Relaxed structures: Cd3AsCl2Br

In Cd3AsCl2Br, one Cl atom in 8 (2-fold site) was replaced by S or Te. All runs used one cell of 28 atoms, in which the atoms and the lattice relaxed.

S substituting for Cl (2-fold site) in Cd3AsCl2Br (Pm), 1 in 8, spin-polarized, relaxed in r2SCAN:
28
Lattice="-6.6829 0 7.0663 7.5498 0 8.0187 -7.1163 8.5301 -0.4762" pbc="T T T"
Cd -3.506 4.233 1.654
As -0.952 0 2.199
Cl -4.604 6.38 2.602
Cd -7.213 6.441 2.963
Cd -0.096 2.089 3.439
Br -7.261 6.43 5.669
Br -0.145 2.1 6.146
Br -0.368 6.386 6.142
S -3.897 0 6.416
Cl -3.991 4.324 6.856
Cd -6.468 4.218 7.123
Cd -6.146 0 7.184
Cl 3.125 4.206 7.332
Cl 3.202 0 7.38
Cd 0.648 4.312 7.599
Cd 0.762 0 7.769
Cd -2.926 0 8.586
Cd -3.073 4.297 9.197
As -7.713 4.204 9.354
Cd 4.1 0 9.741
As -0.597 4.327 9.831
As -0.706 0 9.852
Cl -4.171 2.15 10.145
Cl -4.296 6.423 10.181
Cd -7.005 6.378 10.53
Cl 2.821 2.107 10.658
Cd 0.112 2.152 11.007
Br 0.065 2.145 13.684

S substituting for Cl (2-fold site) in Cd3AsCl2Br (Pm), 1 in 8, spin-polarized, relaxed in PBEsol:
28
Lattice="-6.7115 0 7.1143 7.4268 0 7.9262 -7.0691 8.4238 -0.4059" pbc="T T T"
Cd -3.512 4.182 1.704
As -0.961 0 2.175
Cl -4.564 6.313 2.679
Cd -7.142 6.365 3.011
Cd -0.073 2.059 3.417
Br -7.304 6.354 5.693
Br -0.235 2.069 6.098
Br -0.442 6.31 6.101
S -3.969 0 6.455
Cl -4.067 4.281 6.907
Cd -6.529 4.17 7.147
Cd -6.207 0 7.209
Cl 3.002 4.143 7.313
Cl 3.075 0 7.356
Cd 0.54 4.253 7.553
Cd 0.646 0 7.723
Cd -3.015 0 8.616
Cd -3.154 4.242 9.224
As -7.743 4.144 9.38
Cd 3.966 0 9.693
As -0.776 0 9.822
As -0.674 4.28 9.786
Cl -4.206 2.111 10.199
Cl -4.338 6.342 10.251
Cd -7.011 6.29 10.561
Cl 2.731 2.082 10.657
Cd 0.058 2.134 10.967
Br -0.085 2.114 13.621

Te substituting for Cl (2-fold site) in Cd3AsCl2Br (Pm), 1 in 8, spin-polarized, relaxed in r2SCAN:
28
Lattice="-6.483 0 6.7635 7.5691 0 7.9113 -7.0261 8.9861 -0.5739" pbc="T T T"
Cd -3.385 4.498 1.495
As -0.977 0 2.333
Cl -4.573 6.758 2.271
As -1.005 4.486 2.389
Cd -7.256 6.751 2.731
Cd -0.23 2.235 3.305
Br -7.19 2.301 5.509
Br -6.976 6.754 5.474
Te -3.567 0 5.957
Br 0.05 2.232 6.048
Br -0.164 6.685 6.083
Cl -3.771 4.36 6.487
Cd -6.186 0 6.882
Cd -6.238 4.499 6.933
Cl 3.298 0 7.063
Cl 3.255 4.626 7.061
Cd 0.788 4.487 7.507
Cd 0.855 0 7.568
Cd -2.783 0 8.656
Cd -2.842 4.488 8.832
Cd 4.196 0 9.41
Cl -4.03 2.228 9.608
Cl -4.071 6.731 9.615
As -0.471 0 9.74
As -0.462 4.5 9.727
Cd -6.784 6.736 10.12
Cl 2.955 2.255 10.189
Cd 0.242 2.251 10.694

Te substituting for Cl (2-fold site) in Cd3AsCl2Br (Pm), 1 in 8, spin-polarized, relaxed in PBEsol:
28
Lattice="-6.6353 0 6.9912 7.4854 0 7.927 -7.0604 8.5898 -0.4679" pbc="T T T"
Cd -3.467 4.295 1.643
As -0.953 0 2.187
Cl -4.569 6.464 2.562
Cd -7.187 6.482 2.89
Cd -0.126 2.108 3.357
Br -7.163 6.474 5.594
Te -3.726 0 6.109
Br -0.103 2.116 6.062
Br -0.401 6.38 6.094
Cl -3.979 4.263 6.793
Cd -6.261 0 6.995
Cd -6.447 4.282 7.075
Cl 3.141 0 7.304
Cl 3.081 4.327 7.261
Cd 0.614 4.307 7.543
Cd 0.7 0 7.667
Cd -2.974 0 8.703
Cd -3.042 4.295 9.102
As -7.654 4.265 9.306
Cd 4.048 0 9.63
As -0.661 0 9.802
As -0.594 4.324 9.774
Cl -4.143 2.126 10.021
Cl -4.226 6.442 10.073
Cd -6.896 6.435 10.413
Cl 2.834 2.148 10.541
Cd 0.164 2.155 10.881
Br 0.024 2.21 13.553

Te substituting for Cl (2-fold site) in Cd3AsCl2Br (Pm), 1 in 8, spin-polarized, relaxed in r2SCAN+D3(BJ)-ATM:
28
Lattice="-6.1706 0 6.3915 7.6578 0 7.9106 -6.9142 8.9887 -0.7596" pbc="T T T"
Cd -3.266 4.483 1.27
Cl -4.486 6.742 1.98
As -0.952 0 2.31
As -0.992 4.481 2.39
Cd -7.152 6.758 2.541
Cd -0.237 2.231 3.301
Br -6.668 6.749 5.225
Br -6.885 2.304 5.265
Te -3.197 0 5.562
Br 0.246 2.239 5.985
Cl -3.385 4.371 6.046
Br 0.029 6.684 6.025
Cd -5.77 0 6.545
Cd -5.808 4.498 6.63
Cl 3.553 0 6.808
Cd 1.153 0 7.449
Cd 1.107 4.491 7.389
Cd -2.479 0 8.269
Cd -2.523 4.505 8.421
Cl -3.743 2.247 9.131
Cl -3.8 6.742 9.104
Cd 4.403 0 9.179
As -0.277 0 9.549
As -0.249 4.508 9.541
Cd -6.508 6.739 9.74
Cl 3.114 2.247 9.863
Cd 0.406 2.25 10.5
Cl -2.641 4.617 13.197
